Relaxed structures: amorphous Zr50N30Ni20

A learned potential made each cell by melting and quenching, and DFT then relaxed it at 0 K.

A cell of the glass, with its volume free (30 N, 20 Ni and 50 Zr atoms), relaxed in r2SCAN:
100
Lattice="11.3583 0 0 0 11.3583 0 0 0 11.3583" pbc="T T T"
Zr 1.108 3.195 0.358
N 1.467 5.465 0.513
N 1.764 10.012 0.457
Zr 2.683 0.564 0.832
Zr 10.721 5.51 0.946
Ni 6.693 5.976 1.044
N 3.164 3.154 1.133
N 10.136 3.4 1.051
Zr 9.878 1.243 1.152
N 10.777 7.673 1.225
Ni 1.454 7.335 1.344
Zr 5.402 10.466 1.435
Ni 7.904 10.917 1.411
Zr 11.238 9.711 1.465
Ni 6.535 1.811 1.733
Zr 8.071 3.942 1.881
Zr 4.788 7.323 1.901
Zr 4.929 3.955 2.145
Zr 8.664 7.425 2.074
Zr 2.207 5.241 2.59
Ni 0.706 1.118 2.654
Zr 2.662 9.657 2.75
N 9.754 5.656 2.932
Ni 2.361 2.738 2.951
Ni 8.864 9.816 3.211
Zr 10.589 3.41 3.347
N 4.221 5.776 3.415
N 4.662 8.994 3.383
Ni 6.178 5.838 3.663
Zr 7.992 1.171 3.772
Zr 4.466 1.543 3.762
Zr 0.066 7.127 3.787
N 8.502 3.376 4.107
Zr 6.622 8.3 4.298
Zr 10.939 11.078 4.286
Ni 2.47 0.206 4.458
N 1.69 5.916 4.594
Zr 8.687 5.629 4.803
Zr 3.432 7.448 4.802
Ni 1.253 9.216 4.882
Zr 3.653 4.466 5.144
Zr 6.589 3.322 5.218
Ni 7.56 10.487 5.272
N 5.805 1.191 5.425
N 10.999 3.592 5.442
Zr 4.898 10.397 5.415
Zr 1.262 2.172 5.45
Zr 9.397 8.743 5.542
N 10.44 6.704 5.856
N 7.804 7.39 6.115
N 5.245 8.321 6.076
Ni 9.462 0.331 6.196
Zr 0.627 5.152 6.287
Zr 6.004 6.116 6.44
N 2.212 8.543 6.424
N 3.82 6.193 6.473
Zr 9.401 2.919 6.743
N 7.853 4.614 6.694
N 2.323 3.561 6.75
N 5.144 3.957 6.791
Zr 4.171 1.976 7.024
Zr 2.2 10.659 6.989
Ni 10.928 10.09 7.121
Zr 6.988 0.768 7.245
Zr 0.414 7.904 7.382
Ni 0.187 0.891 7.588
Zr 6.93 8.924 7.555
Zr 8.792 6.29 7.814
Zr 3.779 8.026 7.782
Zr 3.659 4.924 8.167
Zr 6.664 3.641 8.41
Zr 1.198 2.972 8.609
N 5.551 1.621 8.74
N 8.328 2.108 8.711
Zr 9.419 0.142 8.849
Ni 10.609 5 8.956
N 2.981 9.795 9.043
N 7.189 10.652 9.025
Ni 2.326 0.841 9.135
Zr 4.841 10.818 9.314
N 7.969 7.624 9.383
N 3.638 6.726 9.582
N 0.732 8.076 9.572
Zr 1.257 6.052 9.77
Zr 0.861 10.181 9.821
N 2.511 4.006 9.872
Zr 5.956 6.787 9.927
Zr 9.425 3.265 10.21
Ni 0.024 1.23 10.29
Zr 4.152 2.447 10.299
Zr 10.067 7.838 10.374
Zr 6.997 1.202 10.52
Ni 8.385 5.705 10.562
Zr 7.393 9.304 10.711
Zr 3.176 8.564 10.885
Ni 6.299 4.038 11.054
Ni 9.698 10.464 11.075
N 5.288 8.884 11.214
N 4.791 0.596 11.333
Zr 3.586 5.254 11.259

A cell of the glass, with its volume free (30 N, 20 Ni and 50 Zr atoms), relaxed in r2SCAN:
100
Lattice="11.4388 0 0 0 11.4388 0 0 0 11.4388" pbc="T T T"
Zr 4.456 6.684 0.002
Zr 9.784 4.959 0.389
Zr 9.352 0.551 0.517
N 9.598 2.76 0.615
Ni 2.751 9.566 0.778
Ni 4.999 2.986 0.971
N 2.575 5.97 0.998
Zr 7.61 7.323 1.081
Zr 5.253 9.486 1.065
Zr 2.683 1.009 1.227
Ni 10.079 9.614 1.224
N 7.751 5.097 1.383
Ni 0.226 0.309 1.529
N 1.894 3.275 1.619
N 7.512 0.608 1.723
Zr 7.787 2.911 1.699
N 5.479 7.305 1.917
Zr 11.251 2.797 2.081
Zr 5.757 5.103 2.303
N 10.616 5.1 2.419
Zr 10.451 7.325 2.49
Zr 3.312 7.421 2.615
Zr 0.927 9.6 2.608
Zr 5.562 1.065 2.742
Zr 1.283 5.233 2.682
Zr 7.989 10.183 2.858
N 1.09 7.425 3.089
N 8.416 7.649 3.206
Zr 3.384 3.229 3.308
Ni 10.233 0.105 3.431
N 3.393 1.024 3.433
Ni 8.155 1.314 3.625
Zr 8.624 5.33 3.594
N 0.942 3.262 4.02
Zr 6.283 7.838 3.988
Zr 3.648 10.313 3.954
Zr 1.271 0.994 4.158
N 6.427 5.581 4.352
N 3.854 7.97 4.56
N 1.574 10.169 4.56
Zr 6.409 3.327 4.846
N 7.318 9.534 4.942
Zr 9.967 2.582 5.229
Zr 4.397 5.78 5.286
Zr 1.201 7.882 5.262
Zr 9.204 8.398 5.298
N 4.138 3.588 5.448
Zr 3.979 1.421 5.59
N 8.694 4.279 5.652
Zr 7.412 0.104 5.787
Zr 1.761 3.97 5.836
N 4.106 10.784 6.066
Zr 10.448 11.122 6.113
N 0.961 5.964 6.176
N 11.177 9.056 6.262
Zr 7.345 5.896 6.419
N 5.808 7.323 6.435
Zr 4.235 8.753 6.507
Ni 1.126 1.598 6.718
N 11.372 3.384 6.688
Zr 10.471 5.396 6.813
Zr 1.851 10.554 6.761
N 9.161 1.449 6.923
N 8.847 10.132 7.113
N 8.887 7.32 7.219
N 2.301 8.425 7.278
N 3.667 5.48 7.377
Zr 7.145 8.899 7.522
Zr 7.951 3.225 7.634
Zr 4.792 3.698 7.673
Zr 5.007 11.353 8.013
Zr 1.955 6.507 8.101
Zr 10.444 8.75 8.209
Zr 10.77 2.381 8.439
N 6.64 5.087 8.382
Zr 5.115 6.691 8.52
N 5.162 9.094 8.484
Ni 0.208 11.372 8.642
Zr 8.59 0.071 8.783
Ni 6.423 1.812 8.844
Zr 2.346 1.355 9.222
Ni 9.625 4.445 9.275
Zr 8.409 6.586 9.25
Ni 11.108 6.337 9.483
Zr 3.213 9.252 9.494
N 3.184 7.094 9.803
Ni 0.61 4.207 9.888
Ni 6.172 10.141 9.933
Ni 4.455 2.395 10.122
Ni 6.524 7.946 10.341
Ni 8.567 2.546 10.37
Zr 6.535 4.361 10.477
Ni 8.549 9.553 10.65
Ni 0.42 1.75 10.846
Ni 4.029 11.344 10.78
Zr 0.414 10.311 10.864
Zr 6.388 0.911 11.189
Zr 1.352 7.244 11.227
Ni 10.099 7.716 11.223
Zr 2.664 4.057 11.376

A cell of the glass, with its volume free (30 N, 20 Ni and 50 Zr atoms), relaxed in r2SCAN:
100
Lattice="11.3715 0 0 0 11.3715 0 0 0 11.3715" pbc="T T T"
N 6.034 4.934 0.012
N 2.764 8.211 0.027
N 10.132 3.443 0.094
Zr 10.282 5.775 0.215
Ni 7.419 0.994 0.27
N 0.027 7.599 0.321
Zr 1.027 9.514 0.337
N 5.791 8.072 0.609
Zr 5.195 1.458 0.961
N 10.27 10.117 1.023
N 8.731 7.316 1.142
Zr 3.959 9.584 1.319
Ni 8.531 10.628 1.593
N 3.689 5.495 1.729
Zr 1.578 6.446 1.903
N 2.047 10.622 1.853
Zr 5.776 4.496 2.019
Zr 10.903 3.478 2.088
Zr 7.099 8.358 2.24
Zr 10.357 8.331 2.317
Zr 0.051 0.117 2.415
N 1.239 1.995 2.369
N 10.883 5.714 2.378
Ni 6.294 10.952 2.462
Zr 2.74 3.503 2.648
Zr 7.941 1.725 2.991
Zr 8.835 5.809 3.119
N 8.862 3.638 3.245
Zr 3.081 0.625 3.304
N 6.604 6.152 3.274
Ni 5.438 2.031 3.617
Zr 4.411 6.517 3.72
Ni 4.586 9.137 3.778
N 8.892 8.046 3.931
Zr 1.813 9.252 3.854
N 11.03 9.899 3.943
Ni 0.648 2.105 4.187
Ni 11.342 5.672 4.293
Zr 8.819 10.278 4.285
Ni 4.461 3.913 4.519
Ni 2.227 4.96 4.61
N 9.068 1.006 4.776
Zr 5.72 10.972 4.951
N 4.105 1.201 5.097
Zr 9.836 3.112 5.102
Zr 6.721 4.802 5.164
Ni 1.867 7.126 5.224
Zr 7.108 7.915 5.217
Zr 10.709 7.998 5.459
Zr 11.291 0.002 5.661
Zr 2.424 2.656 5.757
N 5.451 6.571 5.815
N 7.523 9.998 6.012
Ni 9.186 5.724 6.06
Zr 4.049 8.284 6.261
Zr 5.419 2.387 6.6
Ni 1.562 9.362 6.61
Zr 7.997 0.753 6.687
Zr 3.982 5.229 6.782
Zr 0.58 5.313 6.929
Zr 3.348 11.318 6.855
Ni 0.04 2.266 7.041
N 5.637 0.272 7.156
N 6.112 4.39 7.29
N 1.375 3.526 7.539
Ni 2.206 7.264 7.664
Zr 9.097 9.454 7.735
Zr 8.237 3.761 7.773
Zr 6.648 6.567 7.827
Zr 6.155 9.658 7.802
Ni 0.118 8.625 8.32
Ni 9.815 1.219 8.353
Zr 9.548 6.536 8.59
Zr 2.806 2.525 8.693
Ni 4.512 7.325 8.772
Zr 0.617 11.145 8.827
N 2.836 0.299 9.003
N 7.922 8.096 9.212
Zr 5.243 0.787 9.306
Ni 7.585 1.914 9.337
N 7.85 5.17 9.316
Ni 3.264 5.427 9.267
Zr 5.531 4.065 9.443
Ni 8.157 11.066 9.436
N 11.114 5.482 9.491
Zr 3.36 9.54 9.518
Zr 11.261 3.386 9.563
Zr 1.247 6.947 9.983
N 4.282 2.431 10.541
N 1.587 2.722 10.475
Zr 9.524 8.735 10.832
N 0.498 0.212 10.887
Zr 7.354 6.64 10.913
Zr 6.482 9.818 10.871
Zr 9.845 0.766 11.143
Zr 8.049 3.611 11.078
N 4.551 10.907 11.096
Zr 2.451 0.835 11.242
Zr 2.962 4.028 11.334
Zr 4.321 6.736 11.367

A cell of the glass, with its volume free (30 N, 20 Ni and 50 Zr atoms), relaxed in r2SCAN:
100
Lattice="11.4039 0 0 0 11.4039 0 0 0 11.4039" pbc="T T T"
Zr 0.985 5.316 0.032
Ni 3.492 6.515 0.084
Zr 7.478 0.458 0.25
N 7.93 2.57 0.247
N 5.787 10.368 0.213
Zr 10.006 3.063 0.374
Zr 6.152 6.146 0.548
Zr 10.632 8.195 0.454
Zr 5.662 2.954 0.647
Zr 1.377 10.756 0.79
N 1.288 3.736 1.37
N 11.312 6.433 1.565
Zr 4.479 0.239 1.723
Zr 7.001 8.982 1.698
Ni 11.233 1.36 1.828
N 3.817 2.484 1.846
Zr 9.009 6.214 1.866
Zr 3.354 4.719 1.994
Zr 1.859 7.745 2.04
N 0.341 9.332 2.086
Zr 9.785 10.677 2.147
N 6.274 1.341 2.174
N 9.397 4.097 2.233
Ni 4.434 7.626 2.164
Zr 8.177 2.218 2.446
N 9.038 8.509 2.4
N 7.105 6.266 2.76
Ni 3.515 9.682 2.827
Zr 1.973 2.172 3.017
Zr 11.35 4.746 3.075
Ni 7.017 11.218 3.077
Zr 10.715 8.197 3.718
Zr 5.287 2.651 3.809
Zr 5.423 6.068 3.933
Ni 5.478 8.986 3.923
N 9.615 6.282 3.967
Zr 1.323 10.638 4.002
Zr 8.147 4.488 4.192
N 10.586 10.586 4.151
Zr 10.517 1.593 4.303
Ni 2.431 4.534 4.307
Ni 1.467 6.729 4.367
Zr 7.949 7.695 4.58
N 1.14 1.333 5.008
Ni 7.747 1.371 5.006
N 10.295 3.77 5.128
N 5.986 4.314 5.13
Zr 3.319 8.154 5.192
Ni 6.803 10.391 5.158
Ni 3.018 2.036 5.396
Zr 4.215 11.171 5.498
Zr 9.292 10.498 5.715
N 9.936 8.26 5.817
Zr 10.213 5.955 5.995
N 2.232 10.12 6.023
Zr 0.814 3.397 6.072
Zr 3.923 4.599 6.183
N 4.687 6.65 6.316
Ni 5.896 2.728 6.403
Ni 1.413 5.835 6.493
Zr 0.594 8.637 6.599
N 7.467 7.408 6.653
Zr 8.92 2.917 6.768
Zr 6.771 5.483 6.895
Zr 0.825 0.382 6.985
Zr 5.839 8.605 6.957
Zr 6.683 0.369 7.349
N 10.799 2.043 7.485
N 10.584 10.319 7.526
N 4.627 11.321 7.692
Zr 9.044 8.288 7.879
Zr 3.729 2.062 7.993
N 9.654 6.307 8.12
Zr 3.308 6.969 8.126
Zr 3.048 9.901 8.074
N 7.884 4.133 8.189
Ni 2.176 4.354 8.346
N 1.556 8.195 8.606
Zr 9.403 0.419 8.734
Zr 0.259 6.328 8.743
Zr 0.31 2.787 9.175
Zr 6.873 2.736 9.365
Zr 0.208 9.762 9.371
N 7.186 0.432 9.494
Ni 1.927 0.416 9.629
Zr 8.732 5.333 9.718
Ni 5.241 7.482 9.706
Zr 4.286 4.674 9.841
Zr 6.954 9.468 9.903
Zr 4.902 0.326 10.005
N 4.592 2.483 10.062
N 10.655 4.499 10.231
Ni 1.692 7.952 10.547
N 6.362 4.547 10.633
Ni 10.935 0.678 10.848
Ni 9.303 9.974 10.781
Ni 8.191 7.539 10.989
N 3.154 0.027 11.255
Zr 2.617 2.311 11.334
Zr 4.039 9.038 11.359

A cell of the glass, with its volume free (30 N, 20 Ni and 50 Zr atoms), relaxed in r2SCAN:
100
Lattice="11.3532 0 0 0 11.3532 0 0 0 11.3532" pbc="T T T"
Zr 5.663 1.885 0.044
Zr 8.565 3.114 0.08
N 5.702 6.044 0.072
Zr 9.024 9.015 0.105
Zr 3.71 5.068 0.245
Zr 0.442 3.9 0.405
N 9.456 6.861 0.404
N 9.981 10.979 0.597
Zr 2.764 1.804 0.668
Zr 2.995 8.084 0.987
Zr 6.241 8.122 1.254
Zr 7.906 0.186 1.448
Zr 10.907 1.357 1.503
Ni 4.797 11.074 1.56
Ni 2.088 10.872 1.746
N 6.983 2.452 1.791
Zr 6.289 4.628 1.79
N 10.019 3.604 1.865
N 7.826 9.427 1.949
N 1.507 2.914 2.119
Zr 9.22 5.604 2.07
Ni 0.676 8.7 2.081
N 3.295 6.088 2.196
N 4.757 8.887 2.549
N 6.956 6.577 2.781
Zr 5.429 1.731 3.181
Zr 3.225 4.036 3.286
Zr 8.546 2.714 3.39
Zr 1.646 6.787 3.446
Zr 8.297 8.164 3.534
Zr 0.113 3.938 3.618
Zr 1.788 1.261 3.685
Zr 4.796 6.933 3.705
Zr 3.135 9.721 3.737
N 5.349 4.272 3.793
Ni 10.524 7.022 3.784
Zr 6.191 10.079 3.902
Ni 8.46 0.141 3.975
Zr 10.921 10.244 4.138
Ni 10.628 1.392 4.261
N 3.432 2.259 4.747
N 1.808 4.905 4.686
Zr 7.133 5.331 4.756
N 2.994 7.876 4.898
N 1.583 10.816 5.024
Ni 9.598 5.026 5.093
Ni 6.933 1.611 5.394
N 4.706 10.319 5.368
N 5.328 6.475 5.75
Ni 8.378 9.642 5.742
Zr 5.076 3.256 5.803
Ni 0.494 5.8 5.79
Ni 6.868 7.73 5.852
Ni 10.608 2.909 5.99
Zr 3.338 0.426 6.056
Zr 3.086 6.017 6.144
Zr 9.819 7.544 6.13
Zr 1.344 8.788 6.055
Zr 1.897 3.211 6.315
N 10.61 9.818 6.287
Zr 9.048 0.669 6.416
Ni 8.127 3.51 6.431
Zr 4.524 8.559 6.668
Zr 0.563 0.294 6.994
Zr 6.066 11.184 6.995
Ni 8.163 5.956 7.175
N 3.663 4.249 7.339
N 2.615 9.785 7.462
N 2.38 1.438 7.817
Zr 10.578 4.785 7.816
Zr 5.673 5.516 7.76
Ni 0.466 7.025 7.918
N 3.773 6.966 8.094
Ni 9.754 2.422 8.195
Zr 7.495 8.463 8.292
N 5.493 9.564 8.423
Zr 10.556 9.393 8.454
Zr 7.075 2.27 8.6
Ni 9.589 7.017 8.828
Zr 3.942 2.683 8.876
Ni 8.241 4.412 8.929
Zr 3.624 11.008 8.947
Zr 2.37 5.248 8.98
Zr 2.237 8.273 9.029
N 5.347 0.978 9.164
N 0.26 11.172 9.198
Zr 0.971 1.964 9.499
Zr 4.954 7.541 9.908
Zr 9.548 0.562 9.975
Zr 6.447 10.615 10.169
Ni 5.932 4.316 10.303
N 2.345 3.548 10.473
Zr 7.792 6.258 10.547
N 7.027 8.424 10.544
N 2.733 6.782 10.63
N 7.587 1.202 10.693
N 10.583 2.405 10.825
Zr 0.003 7.037 10.899
Zr 0.652 10.27 11.148
Ni 3.502 10.166 11.15

A cell of the glass, with its volume free (30 N, 20 Ni and 50 Zr atoms), relaxed in r2SCAN:
100
Lattice="11.3897 0 0 0 11.3897 0 0 0 11.3897" pbc="T T T"
Zr 1.004 10.154 0.107
N 7.193 3.829 0.171
Zr 9.42 8.459 0.166
Zr 4.694 10.717 0.258
N 4.038 3.415 0.516
Ni 9.995 2.414 0.876
Zr 3.042 7.829 1.03
Ni 10.171 0.044 1.066
N 6.044 0.863 1.14
Zr 5.64 5.028 1.222
Zr 9.104 5.233 1.308
Ni 5.606 8.356 1.252
Ni 0.766 1.74 1.445
N 0.084 5.05 1.427
Zr 2.522 4.738 1.704
Zr 7.581 2.327 1.754
Zr 7.391 10.659 1.831
N 9.622 7.387 2.134
N 1.446 9.178 2.058
Zr 4.575 2.203 2.302
Zr 0.385 6.935 2.265
Zr 7.549 7.736 2.749
Zr 1.816 0.062 2.786
N 9.328 2.96 2.783
Zr 10.509 9.516 2.81
N 4.354 4.587 2.949
N 2.47 6.711 3.025
Zr 11.241 3.757 3.066
Ni 2.082 2.576 3.473
N 6.47 2.653 3.539
Zr 4.496 6.939 3.6
N 7.629 5.87 3.861
Zr 9.891 0.954 3.962
Ni 5.723 9.387 3.973
Zr 1.924 8.789 4.192
Ni 8.177 9.951 4.252
N 0.228 10.803 4.255
Ni 3.627 1.07 4.404
Zr 9.704 6.568 4.422
N 11.324 7.958 4.424
Zr 8.206 3.641 4.615
Zr 6.683 0.73 4.705
Zr 5.068 3.696 4.779
Zr 2.376 5.115 4.75
N 4.031 8.73 4.751
Ni 0.617 2.745 5.435
N 4.587 5.908 5.436
Ni 10.667 4.57 5.621
N 8.396 1.752 5.729
Zr 6.799 6.259 5.807
Zr 10.312 9.585 5.776
Zr 1.247 0.405 5.901
Ni 2.931 2.779 5.931
Zr 4.074 10.503 5.917
N 6.653 4.259 6.215
Ni 4.913 1.407 6.43
Zr 0.555 7.008 6.511
Zr 6.879 9.219 6.501
Ni 8.476 11.331 6.509
N 2.272 5.801 6.741
Ni 8.873 7.57 6.67
Zr 3.657 7.7 6.746
Zr 10.08 2.108 7.122
Ni 1.502 9.365 7.059
Zr 4.308 4.989 7.398
Zr 6.921 2.617 7.474
N 4.819 9.461 7.738
Zr 1.21 4.182 7.754
Zr 9.539 5.1 7.818
Zr 3.576 2.221 8.38
Ni 8.498 9.747 8.457
N 0.22 6.118 8.603
Zr 11.221 10.501 8.666
Zr 5.995 11.235 8.672
N 3.769 6.603 8.817
Ni 7.545 7.428 8.762
N 10.608 3.482 8.861
Zr 10.142 7.713 8.888
N 5.144 3.708 8.987
Zr 3.042 10.496 8.984
N 7.329 1.496 9.433
Zr 5.088 8.134 9.549
Zr 1.805 7.515 9.588
N 1.934 3.247 9.686
Zr 6.691 5.191 9.721
N 1.374 0.163 9.861
N 4.295 0.704 9.934
Zr 0.095 1.836 10.029
Zr 8.742 3.11 10.09
N 11.363 8.818 10.24
Zr 8.657 0.076 10.297
Zr 3.48 4.829 10.271
Ni 9.027 6.015 10.36
Zr 0.171 4.898 10.623
N 3.126 9.109 10.626
Zr 5.694 2.323 10.672
Ni 7.049 9.483 10.763
Zr 2.674 1.773 11.208
N 2.031 6.209 11.274
Ni 7.092 7.114 11.367
